Relaxed structures from a DFT study of an N vacancy near the interface of pseudomorphic Al0.25Ga0.75N on GaN(0001)

They can include metastable forms and reference structures, such as a clean host or a free molecule. Learned potentials proposed many of the starting structures, and made any amorphous part.

A periodic cell (Al20Ga140N159, charge +3), relaxed in HSE06:
319
Lattice="12.7344 0 0 0 11.0283 0 0 0 25.7721" pbc="T T T"
N -0.001 1.841 0.723
N 3.182 1.838 0.677
N 6.366 1.84 0.718
N 9.55 1.838 0.677
N 1.588 4.593 0.723
N 4.775 4.594 0.719
N 7.957 4.594 0.72
N 11.144 4.593 0.723
N -0.001 7.351 0.678
N 3.182 7.354 0.72
N 6.366 7.352 0.673
N 9.55 7.354 0.72
N 1.593 10.109 0.721
N 4.773 10.108 0.718
N 7.96 10.108 0.718
N 11.14 10.109 0.721
Ga 1.595 0.922 1.34
Ga 4.77 0.921 1.336
Ga 7.962 0.921 1.336
Ga 11.137 0.922 1.34
Ga 3.182 3.671 1.339
Ga 6.366 3.675 1.349
Ga 9.55 3.671 1.339
Ga 1.586 6.435 1.34
Ga 4.78 6.436 1.336
Ga 7.952 6.436 1.336
Ga 11.146 6.435 1.34
Ga -0.001 9.185 1.336
Ga 3.183 9.19 1.349
Ga 6.366 9.184 1.336
Ga 9.549 9.19 1.349
Ga 12.733 3.676 1.355
N 1.591 0.92 3.303
N 4.773 0.919 3.295
N 7.959 0.919 3.295
N 11.141 0.92 3.303
N 3.181 3.675 3.302
N 6.366 3.675 3.303
N 9.551 3.675 3.302
N 12.733 3.676 3.315
N 1.589 6.432 3.303
N 4.777 6.434 3.296
N 7.955 6.434 3.296
N 11.142 6.432 3.303
N 3.183 9.19 3.304
N 6.366 9.188 3.296
N 9.549 9.19 3.304
N 12.733 9.188 3.297
Ga -0.001 1.837 3.927
Ga 3.185 1.837 3.921
Ga 6.366 1.837 3.92
Ga 9.547 1.837 3.921
Ga 1.592 4.595 3.926
Ga 4.776 4.597 3.918
Ga 7.956 4.597 3.918
Ga 11.14 4.595 3.926
Ga -0.001 7.353 3.922
Ga 3.186 7.352 3.919
Ga 6.366 7.353 3.923
Ga 9.546 7.352 3.919
Ga 1.591 10.107 3.919
Ga 4.776 10.11 3.92
Ga 7.956 10.11 3.92
Ga 11.141 10.107 3.919
N -0.001 1.839 5.907
N 3.186 1.836 5.886
N 6.366 1.838 5.885
N 9.546 1.836 5.887
N 1.59 4.594 5.906
N 4.777 4.597 5.884
N 7.956 4.597 5.884
N 11.142 4.594 5.906
N -0.001 7.355 5.888
N 3.186 7.353 5.885
N 6.366 7.352 5.887
N 9.546 7.353 5.885
N 1.591 10.106 5.886
N 4.776 10.109 5.885
N 7.956 10.109 5.885
N 11.141 10.106 5.886
Ga 1.601 0.912 6.494
Ga 4.779 0.916 6.504
Ga 7.953 0.916 6.504
Ga 11.131 0.912 6.494
Ga 3.194 3.672 6.494
Ga 6.366 3.675 6.502
Ga 9.538 3.672 6.494
Ga 12.733 3.676 6.508
Ga 1.594 6.445 6.494
Ga 4.777 6.434 6.503
Ga 7.955 6.434 6.503
Ga 11.138 6.445 6.494
Ga -0.001 9.193 6.503
Ga 3.187 9.191 6.503
Ga 6.366 9.19 6.505
Ga 9.545 9.191 6.503
N 1.604 0.908 8.47
N 4.776 0.918 8.473
N 7.955 0.918 8.473
N 11.128 0.908 8.47
N 3.198 3.67 8.469
N 6.366 3.673 8.475
N 9.534 3.67 8.469
N 4.776 6.432 8.474
N 7.956 6.432 8.474
N 1.595 6.45 8.469
N 11.137 6.45 8.469
N 3.188 9.191 8.476
N 6.366 9.19 8.472
N 9.544 9.191 8.476
N 12.733 9.192 8.476
N 12.733 3.676 8.551
Ga -0.001 1.778 9.03
Ga 1.643 4.624 9.029
Ga 11.089 4.624 9.029
Ga 3.193 1.832 9.087
Ga 6.366 1.835 9.092
Ga 9.539 1.832 9.087
Ga 4.786 4.599 9.09
Ga 7.946 4.599 9.09
Ga -0.001 7.359 9.086
Ga 3.196 7.359 9.09
Ga 6.366 7.356 9.091
Ga 9.536 7.359 9.09
Ga 1.596 10.097 9.091
Ga 4.781 10.111 9.092
Ga 7.951 10.111 9.092
Ga 11.136 10.097 9.091
N -0.001 1.81 11.063
N 3.182 1.838 11.062
N 6.366 1.834 11.062
N 9.55 1.838 11.062
N 1.614 4.609 11.063
N 4.772 4.597 11.064
N 7.96 4.597 11.064
N 11.118 4.609 11.063
N 3.185 7.349 11.064
N 9.547 7.349 11.064
N -0.001 7.35 11.063
N 6.366 7.353 11.059
N 1.588 10.108 11.066
N 4.779 10.113 11.062
N 7.953 10.113 11.062
N 11.144 10.108 11.066
Ga -0.001 3.676 11.157
Ga 1.61 0.909 11.674
Ga 4.78 0.916 11.693
Ga 7.952 0.916 11.693
Ga 11.122 0.909 11.674
Ga 3.201 3.665 11.673
Ga 6.366 3.67 11.666
Ga 9.531 3.665 11.673
Ga 4.782 6.436 11.687
Ga 7.95 6.436 11.687
Ga 1.593 6.454 11.674
Ga 11.139 6.454 11.674
Ga -0.001 9.191 11.689
Ga 3.193 9.193 11.667
Ga 6.366 9.189 11.692
Ga 9.539 9.193 11.667
N 6.366 3.66 13.624
N 3.197 9.198 13.625
N 9.535 9.198 13.625
N 1.628 0.932 13.654
N 4.739 0.942 13.661
N 7.992 0.942 13.661
N 11.104 0.932 13.654
N 3.185 3.635 13.653
N 9.547 3.634 13.653
N 4.806 6.446 13.661
N 7.926 6.446 13.661
N 1.561 6.46 13.654
N 11.171 6.46 13.654
N 12.733 9.15 13.664
N 6.366 9.158 13.66
Al 3.196 1.83 14.289
Ga 6.366 1.828 14.288
Al 9.536 1.829 14.289
Ga 4.832 4.601 14.289
Ga 7.9 4.601 14.289
Al -0.001 7.357 14.29
Ga 3.232 7.399 14.29
Al 6.366 7.362 14.271
Ga 9.5 7.399 14.29
Ga 1.618 10.053 14.291
Ga 4.788 10.119 14.287
Ga 7.944 10.119 14.287
Ga 11.114 10.053 14.291
Ga -0.001 1.45 14.413
Ga 1.927 4.79 14.412
Ga 10.805 4.79 14.412
N 3.183 1.838 16.168
N 9.549 1.838 16.169
N -0.001 1.87 16.235
N 6.366 1.873 16.237
N 1.562 4.58 16.234
N 4.802 4.576 16.234
N 7.93 4.575 16.234
N 11.169 4.58 16.234
N 6.366 7.349 16.16
N -0.001 7.356 16.169
N 3.18 7.386 16.234
N 9.552 7.386 16.234
N 1.621 10.095 16.235
N 4.744 10.091 16.236
N 7.988 10.091 16.236
N 11.111 10.095 16.235
Al 12.733 3.677 16.846
Ga 1.635 0.911 16.892
Ga 4.779 0.915 16.864
Ga 7.953 0.915 16.864
Ga 11.097 0.911 16.892
Ga 3.213 3.644 16.892
Ga 9.519 3.644 16.892
Al 6.366 3.67 16.86
Ga 4.788 6.44 16.865
Ga 7.944 6.439 16.865
Ga 1.58 6.475 16.892
Ga 11.152 6.475 16.892
Ga -0.001 9.191 16.87
Al 3.191 9.193 16.86
Ga 6.366 9.179 16.86
Al 9.54 9.193 16.86
N 6.366 3.677 18.736
N 12.733 3.676 18.715
N 3.18 9.19 18.737
N 9.551 9.19 18.737
N 1.623 0.938 18.814
N 4.741 0.938 18.805
N 7.991 0.938 18.805
N 11.109 0.938 18.814
N 3.181 3.638 18.813
N 9.55 3.638 18.813
N 1.557 6.451 18.813
N 4.806 6.451 18.804
N 7.926 6.451 18.804
N 11.175 6.451 18.813
N 6.366 9.152 18.802
N 12.733 9.153 18.806
Ga -0.001 1.848 19.435
Al 3.188 1.835 19.435
Ga 6.366 1.846 19.43
Al 9.544 1.835 19.435
Ga 1.582 4.59 19.434
Ga 4.787 4.595 19.435
Ga 7.945 4.594 19.435
Ga 11.15 4.59 19.434
Al -0.001 7.356 19.436
Ga 3.189 7.363 19.435
Al 6.366 7.354 19.424
Ga 9.543 7.363 19.435
Ga 1.599 10.1 19.437
Ga 4.769 10.104 19.428
Ga 7.963 10.104 19.428
Ga 11.133 10.1 19.437
N 3.183 1.838 21.308
N 9.55 1.838 21.308
N -0.001 7.353 21.308
N 6.366 7.351 21.302
N -0.001 1.878 21.372
N 6.366 1.875 21.372
N 1.556 4.575 21.372
N 4.806 4.576 21.374
N 7.926 4.576 21.374
N 11.176 4.576 21.372
N 3.182 7.389 21.374
N 9.55 7.389 21.374
N 1.622 10.091 21.376
N 4.742 10.09 21.372
N 7.99 10.09 21.372
N 11.11 10.091 21.376
Ga 1.599 0.924 21.992
Ga 4.768 0.922 21.99
Ga 7.964 0.922 21.99
Ga 11.133 0.924 21.992
Ga 3.183 3.667 21.992
Al 6.366 3.675 21.99
Ga 9.549 3.667 21.992
Al 12.733 3.676 21.994
Ga 1.583 6.438 21.992
Ga 4.784 6.438 21.99
Ga 7.948 6.438 21.99
Ga 11.149 6.438 21.992
Ga -0.001 9.182 21.995
Al 3.183 9.191 21.99
Ga 6.366 9.18 21.987
Al 9.548 9.191 21.99
N 1.624 0.939 23.937
N 4.74 0.939 23.936
N 7.992 0.939 23.936
N 11.108 0.939 23.937
N 3.181 3.637 23.937
N 9.55 3.637 23.937
N 6.366 3.676 23.874
N 12.733 3.676 23.877
N 1.556 6.452 23.937
N 4.808 6.453 23.936
N 7.924 6.453 23.936
N 11.176 6.452 23.937
N 3.182 9.19 23.874
N 6.366 9.151 23.934
N 9.55 9.19 23.874
N 12.733 9.15 23.939
Ga -0.001 1.843 24.546
Ga 6.366 1.843 24.541
Ga 1.586 4.592 24.545
Ga 4.779 4.592 24.542
Ga 7.953 4.592 24.542
Ga 11.146 4.592 24.545
Ga 3.183 7.357 24.543
Al 6.366 7.353 24.55
Ga 9.55 7.357 24.543
Ga 1.596 10.107 24.544
Ga 4.77 10.106 24.541
Ga 7.962 10.106 24.541
Ga 11.136 10.107 24.544
Al 3.182 1.838 24.552
Al 9.55 1.838 24.552
Al -0.001 7.351 24.553

A periodic cell (Al20Ga140N159, charge +2, net moment 1 μB), relaxed in HSE06:
319
Lattice="12.7344 0 0 0 11.0283 0 0 0 25.7721" pbc="T T T"
N -0.001 1.841 0.718
N 3.182 1.838 0.673
N 6.366 1.84 0.715
N 9.55 1.838 0.673
N 1.588 4.594 0.718
N 4.776 4.594 0.716
N 7.956 4.594 0.716
N 11.144 4.594 0.718
N -0.001 7.352 0.673
N 3.182 7.354 0.716
N 6.366 7.352 0.671
N 9.55 7.354 0.716
N 1.593 10.108 0.717
N 4.772 10.108 0.715
N 7.96 10.108 0.715
N 11.14 10.108 0.717
Ga 1.595 0.922 1.337
Ga 4.77 0.921 1.335
Ga 7.962 0.921 1.335
Ga 11.136 0.922 1.337
Ga 3.183 3.67 1.337
Ga 6.366 3.676 1.349
Ga 9.549 3.67 1.337
Ga 1.586 6.436 1.337
Ga 4.779 6.436 1.336
Ga 7.953 6.436 1.336
Ga 11.146 6.436 1.337
Ga -0.001 9.185 1.336
Ga 3.183 9.19 1.349
Ga 6.366 9.184 1.335
Ga 9.549 9.19 1.349
Ga 12.733 3.676 1.352
N 1.592 0.92 3.299
N 4.772 0.92 3.295
N 7.959 0.92 3.295
N 11.14 0.92 3.299
N 3.182 3.674 3.298
N 6.366 3.676 3.303
N 9.55 3.674 3.298
N 12.733 3.676 3.309
N 1.589 6.433 3.299
N 4.776 6.434 3.295
N 7.956 6.434 3.295
N 11.143 6.433 3.299
N 3.183 9.19 3.303
N 6.366 9.188 3.295
N 9.549 9.19 3.303
N 12.733 9.188 3.296
Ga -0.001 1.836 3.926
Ga 3.184 1.837 3.926
Ga 6.366 1.837 3.923
Ga 9.548 1.837 3.926
Ga 1.592 4.596 3.926
Ga 4.775 4.596 3.923
Ga 7.957 4.596 3.923
Ga 11.14 4.596 3.926
Ga -0.001 7.353 3.926
Ga 3.184 7.352 3.923
Ga 6.366 7.353 3.927
Ga 9.548 7.352 3.923
Ga 1.59 10.108 3.923
Ga 4.776 10.109 3.923
Ga 7.956 10.109 3.923
Ga 11.142 10.108 3.923
N -0.001 1.838 5.896
N 3.184 1.837 5.889
N 6.366 1.838 5.886
N 9.548 1.837 5.889
N 1.591 4.595 5.896
N 4.775 4.596 5.887
N 7.957 4.596 5.887
N 11.141 4.595 5.896
N -0.001 7.353 5.89
N 3.184 7.352 5.887
N 6.366 7.352 5.888
N 9.548 7.352 5.887
N 1.591 10.108 5.887
N 4.775 10.109 5.886
N 7.957 10.109 5.886
N 11.141 10.108 5.887
Ga 1.595 0.915 6.505
Ga 4.777 0.917 6.51
Ga 7.955 0.917 6.51
Ga 11.137 0.915 6.505
Ga -0.001 3.676 6.509
Ga 3.188 3.674 6.505
Ga 6.366 3.675 6.51
Ga 9.543 3.674 6.505
Ga 1.593 6.439 6.505
Ga 4.776 6.433 6.511
Ga 7.956 6.433 6.511
Ga 11.139 6.439 6.505
Ga -0.001 9.192 6.51
Ga 3.185 9.191 6.51
Ga 6.366 9.19 6.511
Ga 9.547 9.19 6.51
N 1.596 0.914 8.477
N 4.775 0.918 8.476
N 7.956 0.918 8.476
N 11.136 0.914 8.477
N 3.189 3.674 8.476
N 6.366 3.675 8.478
N 9.543 3.674 8.476
N 12.733 3.676 8.506
N 1.593 6.44 8.477
N 4.775 6.433 8.476
N 7.957 6.433 8.476
N 11.139 6.44 8.477
N -0.001 9.191 8.477
N 3.184 9.191 8.479
N 6.366 9.19 8.475
N 9.547 9.191 8.479
Ga -0.001 1.812 9.062
Ga 3.189 1.834 9.095
Ga 6.366 1.835 9.101
Ga 9.543 1.834 9.095
Ga 1.614 4.608 9.062
Ga 4.78 4.598 9.099
Ga 7.952 4.598 9.099
Ga 11.119 4.608 9.062
Ga -0.001 7.356 9.095
Ga 3.19 7.355 9.099
Ga 6.366 7.354 9.099
Ga 9.542 7.355 9.099
Ga 1.593 10.103 9.099
Ga 4.779 10.11 9.101
Ga 7.954 10.11 9.101
Ga 11.139 10.103 9.099
N -0.001 1.823 11.075
N 3.183 1.838 11.063
N 6.366 1.835 11.067
N 9.549 1.838 11.063
N 1.603 4.602 11.075
N 4.772 4.597 11.068
N 7.961 4.597 11.068
N 11.129 4.602 11.075
N 3.183 7.349 11.068
N 9.549 7.348 11.068
N -0.001 7.352 11.064
N 6.366 7.352 11.062
N 1.588 10.11 11.069
N 4.778 10.111 11.066
N 7.955 10.111 11.066
N 11.144 10.11 11.069
Ga -0.001 3.676 11.409
Ga 1.608 0.911 11.688
Ga 4.779 0.916 11.699
Ga 7.954 0.916 11.699
Ga 11.123 0.911 11.688
Ga 3.199 3.665 11.688
Ga 6.366 3.672 11.681
Ga 9.533 3.665 11.688
Ga 4.78 6.436 11.697
Ga 7.952 6.436 11.697
Ga 1.591 6.452 11.688
Ga 11.141 6.452 11.688
Ga -0.001 9.191 11.697
Ga 3.189 9.192 11.681
Ga 6.366 9.188 11.699
Ga 9.543 9.192 11.681
N 6.366 3.669 13.635
N 3.185 9.194 13.635
N 9.547 9.193 13.635
N 1.622 0.941 13.659
N 4.74 0.939 13.664
N 7.992 0.939 13.664
N 11.111 0.941 13.659
N 3.178 3.636 13.659
N 9.554 3.636 13.659
N 1.556 6.449 13.659
N 4.804 6.449 13.664
N 7.928 6.448 13.664
N 11.176 6.45 13.659
N -0.001 9.152 13.666
N 6.366 9.157 13.664
Al 3.192 1.832 14.283
Ga 6.366 1.833 14.288
Al 9.54 1.832 14.283
Ga 4.804 4.602 14.291
Ga 7.927 4.602 14.291
Ga 3.209 7.375 14.291
Al 6.366 7.358 14.272
Ga 9.523 7.375 14.291
Al 12.733 7.356 14.283
Ga 1.602 10.079 14.292
Ga 4.78 10.112 14.288
Ga 7.952 10.112 14.287
Ga 11.13 10.079 14.292
Ga -0.001 1.649 14.35
Ga 1.754 4.689 14.35
Ga 10.976 4.69 14.35
N 3.183 1.838 16.166
N 9.55 1.838 16.166
N -0.001 1.875 16.236
N 6.366 1.873 16.238
N 1.559 4.577 16.236
N 4.803 4.576 16.237
N 7.93 4.576 16.237
N 11.173 4.577 16.235
N -0.001 7.354 16.166
N 3.18 7.386 16.237
N 6.366 7.35 16.163
N 9.552 7.386 16.237
N 1.621 10.094 16.238
N 4.744 10.091 16.238
N 7.988 10.091 16.238
N 11.111 10.094 16.238
Al -0.001 3.676 16.848
Ga 1.62 0.915 16.872
Ga 4.774 0.918 16.858
Ga 7.958 0.918 16.858
Ga 11.112 0.915 16.873
Ga 3.202 3.654 16.872
Al 6.366 3.672 16.853
Ga 9.53 3.653 16.872
Ga 4.785 6.439 16.859
Ga 7.947 6.439 16.859
Ga 1.582 6.46 16.872
Ga 11.15 6.461 16.872
Ga -0.001 9.188 16.862
Al 3.188 9.192 16.853
Ga 6.366 9.18 16.855
Al 9.544 9.192 16.853
N 6.366 3.676 18.735
N 12.733 3.676 18.723
N 3.181 9.19 18.735
N 9.551 9.19 18.735
N 1.622 0.939 18.806
N 4.741 0.938 18.803
N 7.991 0.938 18.803
N 11.11 0.938 18.807
N 3.181 3.639 18.806
N 9.551 3.639 18.806
N 1.558 6.45 18.806
N 4.806 6.452 18.803
N 7.926 6.451 18.803
N 11.174 6.451 18.806
N 6.366 9.153 18.802
N 12.733 9.152 18.805
Ga -0.001 1.847 19.425
Al 3.185 1.836 19.423
Ga 6.366 1.846 19.422
Al 9.547 1.836 19.423
Ga 1.583 4.59 19.425
Ga 4.784 4.593 19.424
Ga 7.948 4.593 19.424
Ga 11.149 4.59 19.425
Al -0.001 7.354 19.424
Ga 3.186 7.362 19.424
Al 6.366 7.353 19.418
Ga 9.546 7.362 19.424
Ga 1.599 10.102 19.426
Ga 4.768 10.104 19.421
Ga 7.963 10.104 19.421
Ga 11.133 10.102 19.426
N 3.182 1.838 21.302
N 9.55 1.838 21.302
N -0.001 7.352 21.302
N 6.366 7.352 21.3
N -0.001 1.876 21.369
N 6.366 1.875 21.369
N 1.557 4.576 21.369
N 4.806 4.576 21.37
N 7.926 4.576 21.37
N 11.175 4.576 21.369
N 3.182 7.389 21.37
N 9.55 7.389 21.37
N 1.622 10.091 21.371
N 4.742 10.09 21.369
N 7.99 10.09 21.369
N 11.11 10.091 21.371
Ga 1.599 0.924 21.984
Ga 4.767 0.923 21.982
Ga 7.965 0.923 21.982
Ga 11.133 0.924 21.984
Ga 3.183 3.667 21.983
Al 6.366 3.675 21.982
Ga 9.549 3.667 21.983
Al 12.733 3.676 21.985
Ga 1.583 6.438 21.984
Ga 4.783 6.438 21.983
Ga 7.949 6.438 21.983
Ga 11.149 6.438 21.984
Al 3.183 9.19 21.983
Ga 6.366 9.181 21.981
Al 9.549 9.19 21.983
Ga 12.733 9.181 21.985
N 1.624 0.939 23.933
N 4.74 0.939 23.932
N 7.992 0.939 23.932
N 11.108 0.939 23.933
N 3.182 3.637 23.933
N 9.55 3.637 23.933
N 6.366 3.676 23.87
N 12.733 3.676 23.872
N 1.556 6.452 23.933
N 4.808 6.453 23.932
N 7.924 6.452 23.932
N 11.176 6.452 23.933
N 3.182 9.19 23.87
N 6.366 9.151 23.931
N 9.55 9.19 23.87
N 12.733 9.15 23.934
Ga -0.001 1.843 24.539
Al 3.183 1.838 24.547
Ga 6.366 1.843 24.537
Al 9.55 1.838 24.547
Ga 1.586 4.592 24.539
Ga 4.779 4.592 24.537
Ga 7.953 4.592 24.537
Ga 11.146 4.592 24.539
Al -0.001 7.352 24.547
Ga 3.183 7.357 24.538
Al 6.366 7.352 24.545
Ga 9.549 7.357 24.538
Ga 1.595 10.106 24.538
Ga 4.77 10.106 24.537
Ga 7.962 10.106 24.537
Ga 11.136 10.106 24.538

A periodic cell (Al20Ga140N159, charge +1), relaxed in HSE06:
319
Lattice="12.7344 0 0 0 11.0283 0 0 0 25.7721" pbc="T T T"
N -0.001 1.841 0.714
N 3.182 1.838 0.669
N 6.366 1.84 0.713
N 9.55 1.838 0.669
N 1.589 4.594 0.714
N 4.776 4.594 0.713
N 7.956 4.594 0.713
N 11.143 4.594 0.714
N -0.001 7.352 0.669
N 3.182 7.354 0.713
N 6.366 7.352 0.668
N 9.55 7.354 0.713
N 1.592 10.108 0.713
N 4.772 10.108 0.713
N 7.96 10.108 0.713
N 11.14 10.108 0.713
Ga 1.595 0.922 1.336
Ga 4.769 0.922 1.335
Ga 7.963 0.922 1.335
Ga 11.136 0.922 1.336
Ga 3.182 3.671 1.336
Ga 6.366 3.676 1.348
Ga 9.549 3.671 1.336
Ga 12.733 3.676 1.35
Ga 1.586 6.436 1.336
Ga 4.779 6.436 1.335
Ga 7.953 6.436 1.335
Ga 11.146 6.436 1.336
Ga -0.001 9.185 1.336
Ga 3.182 9.19 1.349
Ga 6.366 9.185 1.335
Ga 9.55 9.19 1.348
N 1.592 0.92 3.296
N 4.772 0.92 3.295
N 7.96 0.92 3.295
N 11.14 0.92 3.296
N 3.182 3.674 3.296
N 6.366 3.676 3.303
N 9.55 3.674 3.296
N 12.733 3.676 3.305
N 1.588 6.434 3.296
N 4.776 6.434 3.295
N 7.956 6.434 3.295
N 11.143 6.434 3.296
N 3.182 9.19 3.303
N 6.366 9.188 3.294
N 9.55 9.19 3.303
N 12.733 9.188 3.296
Ga -0.001 1.837 3.929
Ga 3.183 1.838 3.932
Ga 6.366 1.837 3.927
Ga 9.549 1.838 3.932
Ga 1.592 4.596 3.929
Ga 4.773 4.596 3.928
Ga 7.959 4.596 3.928
Ga 11.14 4.596 3.929
Ga -0.001 7.352 3.932
Ga 3.183 7.351 3.928
Ga 6.366 7.352 3.93
Ga 9.55 7.351 3.928
Ga 1.59 10.11 3.928
Ga 4.775 10.11 3.927
Ga 7.957 10.11 3.927
Ga 11.142 10.11 3.928
N -0.001 1.838 5.891
N 3.182 1.838 5.892
N 6.366 1.838 5.888
N 9.55 1.839 5.892
N 1.591 4.595 5.892
N 4.774 4.595 5.889
N 7.959 4.595 5.889
N 11.141 4.595 5.891
N -0.001 7.352 5.893
N 3.182 7.352 5.889
N 6.366 7.352 5.889
N 9.55 7.352 5.889
N 1.59 10.11 5.89
N 4.774 10.109 5.888
N 7.958 10.109 5.887
N 11.142 10.11 5.89
Ga 1.591 0.919 6.519
Ga 4.775 0.918 6.518
Ga 7.957 0.918 6.518
Ga 11.142 0.919 6.519
Ga 3.183 3.677 6.519
Ga 6.366 3.676 6.518
Ga 9.549 3.677 6.519
Ga 12.733 3.676 6.517
Ga 1.592 6.433 6.519
Ga 4.774 6.433 6.518
Ga 7.957 6.433 6.518
Ga 11.14 6.434 6.519
Ga -0.001 9.191 6.518
Ga 3.183 9.191 6.518
Ga 6.366 9.191 6.518
Ga 9.549 9.191 6.518
N 1.589 0.92 8.485
N 4.774 0.918 8.478
N 7.957 0.919 8.478
N 11.143 0.92 8.484
N -0.001 3.676 8.489
N 3.181 3.677 8.485
N 6.366 3.676 8.482
N 9.551 3.677 8.485
N 1.591 6.431 8.485
N 4.774 6.433 8.479
N 7.958 6.433 8.479
N 11.141 6.431 8.485
N 3.182 9.19 8.482
N 6.366 9.19 8.478
N 9.55 9.19 8.482
N 12.733 9.191 8.48
Ga -0.001 1.837 9.104
Ga 3.186 1.836 9.106
Ga 6.366 1.836 9.109
Ga 9.546 1.837 9.106
Ga 1.592 4.596 9.105
Ga 4.775 4.597 9.109
Ga 7.957 4.597 9.109
Ga 11.14 4.596 9.104
Ga -0.001 7.354 9.106
Ga 3.185 7.352 9.109
Ga 6.366 7.353 9.107
Ga 9.547 7.352 9.109
Ga 1.59 10.108 9.109
Ga 4.776 10.109 9.109
Ga 7.956 10.109 9.109
Ga 11.142 10.108 9.108
N -0.001 1.842 11.092
N 3.184 1.838 11.066
N 6.366 1.835 11.07
N 9.548 1.838 11.066
N 1.587 4.593 11.093
N 4.77 4.596 11.072
N 7.962 4.597 11.072
N 11.145 4.593 11.093
N 3.181 7.348 11.072
N 9.551 7.349 11.072
N -0.001 7.354 11.066
N 6.366 7.351 11.065
N 1.588 10.113 11.072
N 4.776 10.109 11.07
N 7.956 10.11 11.07
N 11.145 10.113 11.072
Ga 1.602 0.917 11.7
Ga 4.776 0.917 11.704
Ga 7.956 0.917 11.704
Ga 11.13 0.918 11.7
Ga 3.19 3.668 11.701
Ga 6.366 3.674 11.691
Ga 9.541 3.668 11.7
Ga 12.733 3.676 11.665
Ga 1.587 6.444 11.701
Ga 4.777 6.435 11.704
Ga 7.954 6.435 11.704
Ga 11.144 6.444 11.7
Ga 3.184 9.191 11.692
Ga 6.366 9.187 11.705
Ga 9.548 9.191 11.692
Ga 12.733 9.192 11.704
N 6.366 3.674 13.643
N 3.176 9.191 13.643
N 9.556 9.191 13.643
N 4.741 0.937 13.667
N 7.991 0.937 13.666
N 1.614 0.953 13.665
N 11.118 0.954 13.665
N 3.166 3.639 13.665
N 9.566 3.639 13.665
N 1.549 6.437 13.665
N 7.93 6.45 13.667
N 11.182 6.437 13.665
N 4.802 6.45 13.667
N 6.366 9.156 13.667
N 12.733 9.155 13.667
Ga -0.001 1.821 14.29
Al 3.186 1.836 14.276
Ga 6.366 1.837 14.287
Al 9.545 1.836 14.276
Ga 1.61 4.606 14.291
Ga 4.781 4.6 14.288
Ga 7.951 4.599 14.288
Ga 11.124 4.605 14.29
Al -0.001 7.355 14.276
Ga 3.188 7.356 14.288
Al 6.366 7.354 14.272
Ga 9.543 7.356 14.288
Ga 1.59 10.104 14.289
Ga 4.774 10.107 14.286
Ga 7.958 10.107 14.286
Ga 11.142 10.104 14.289
N 3.183 1.838 16.164
N 9.549 1.838 16.164
N -0.001 1.885 16.224
N 6.366 1.872 16.239
N 1.552 4.573 16.225
N 4.802 4.577 16.238
N 7.93 4.577 16.238
N 11.182 4.572 16.223
N -0.001 7.355 16.164
N 3.18 7.386 16.238
N 6.366 7.351 16.164
N 9.553 7.386 16.238
N 1.619 10.095 16.238
N 4.743 10.09 16.239
N 7.989 10.091 16.239
N 11.113 10.096 16.238
Ga 1.606 0.923 16.85
Ga 4.77 0.92 16.85
Ga 11.127 0.923 16.85
Al -0.001 3.677 16.849
Ga 3.188 3.662 16.85
Al 6.366 3.674 16.844
Ga 9.544 3.662 16.849
Ga 1.581 6.445 16.85
Ga 11.151 6.445 16.85
Al 3.183 9.191 16.845
Ga 6.366 9.181 16.849
Al 9.549 9.191 16.845
Ga 7.962 0.92 16.85
Ga 4.783 6.438 16.851
Ga 7.949 6.438 16.85
Ga 12.733 9.186 16.852
N 6.366 3.676 18.732
N 12.733 3.676 18.73
N 3.181 9.19 18.732
N 9.551 9.19 18.732
N 1.621 0.94 18.798
N 4.741 0.938 18.801
N 7.991 0.938 18.801
N 11.111 0.94 18.798
N 3.18 3.64 18.797
N 9.552 3.64 18.797
N 1.558 6.449 18.798
N 11.174 6.449 18.797
N 4.806 6.452 18.801
N 7.926 6.452 18.801
N 6.366 9.153 18.801
N 12.733 9.152 18.801
Ga -0.001 1.846 19.415
Al 3.183 1.838 19.41
Ga 6.366 1.846 19.412
Al 9.55 1.838 19.41
Ga 1.584 4.591 19.415
Ga 4.782 4.592 19.412
Ga 7.95 4.592 19.412
Ga 11.148 4.591 19.415
Al -0.001 7.352 19.41
Ga 3.183 7.361 19.412
Al 6.366 7.353 19.41
Ga 9.549 7.361 19.412
Ga 1.598 10.105 19.413
Ga 4.767 10.105 19.412
Ga 7.965 10.105 19.412
Ga 11.134 10.105 19.413
N 3.182 1.839 21.295
N 9.55 1.839 21.295
N -0.001 7.352 21.295
N 6.366 7.352 21.296
N -0.001 1.876 21.366
N 6.366 1.875 21.365
N 1.558 4.576 21.366
N 4.806 4.576 21.365
N 7.926 4.576 21.365
N 11.174 4.577 21.366
N 3.182 7.389 21.365
N 9.551 7.389 21.365
N 1.623 10.092 21.365
N 4.742 10.091 21.365
N 7.99 10.091 21.365
N 11.109 10.091 21.365
Ga 1.599 0.924 21.975
Ga 4.766 0.923 21.973
Ga 7.966 0.923 21.973
Ga 11.133 0.924 21.975
Ga 3.183 3.667 21.975
Al 6.366 3.676 21.974
Ga 9.549 3.667 21.975
Al 12.733 3.676 21.976
Ga 1.583 6.438 21.975
Ga 4.782 6.438 21.974
Ga 7.95 6.438 21.974
Ga 11.149 6.438 21.975
Ga -0.001 9.182 21.974
Al 3.182 9.19 21.974
Ga 6.366 9.181 21.974
Al 9.55 9.19 21.974
N 1.625 0.939 23.928
N 4.74 0.939 23.928
N 7.992 0.939 23.928
N 11.107 0.939 23.928
N 3.182 3.637 23.928
N 9.55 3.637 23.928
N 6.366 3.676 23.865
N 12.733 3.676 23.867
N 1.556 6.453 23.928
N 4.808 6.453 23.928
N 7.924 6.453 23.928
N 11.176 6.453 23.928
N 3.182 9.19 23.866
N 6.366 9.151 23.928
N 9.55 9.19 23.866
N 12.733 9.151 23.928
Ga -0.001 1.843 24.533
Al 3.183 1.838 24.542
Ga 6.366 1.843 24.532
Al 9.55 1.838 24.542
Ga 1.586 4.593 24.533
Ga 4.779 4.593 24.532
Ga 7.953 4.593 24.532
Ga 11.146 4.593 24.533
Al -0.001 7.352 24.542
Ga 3.183 7.357 24.532
Al 6.366 7.352 24.541
Ga 9.55 7.357 24.532
Ga 1.595 10.107 24.533
Ga 4.77 10.107 24.532
Ga 7.962 10.107 24.532
Ga 11.137 10.107 24.533
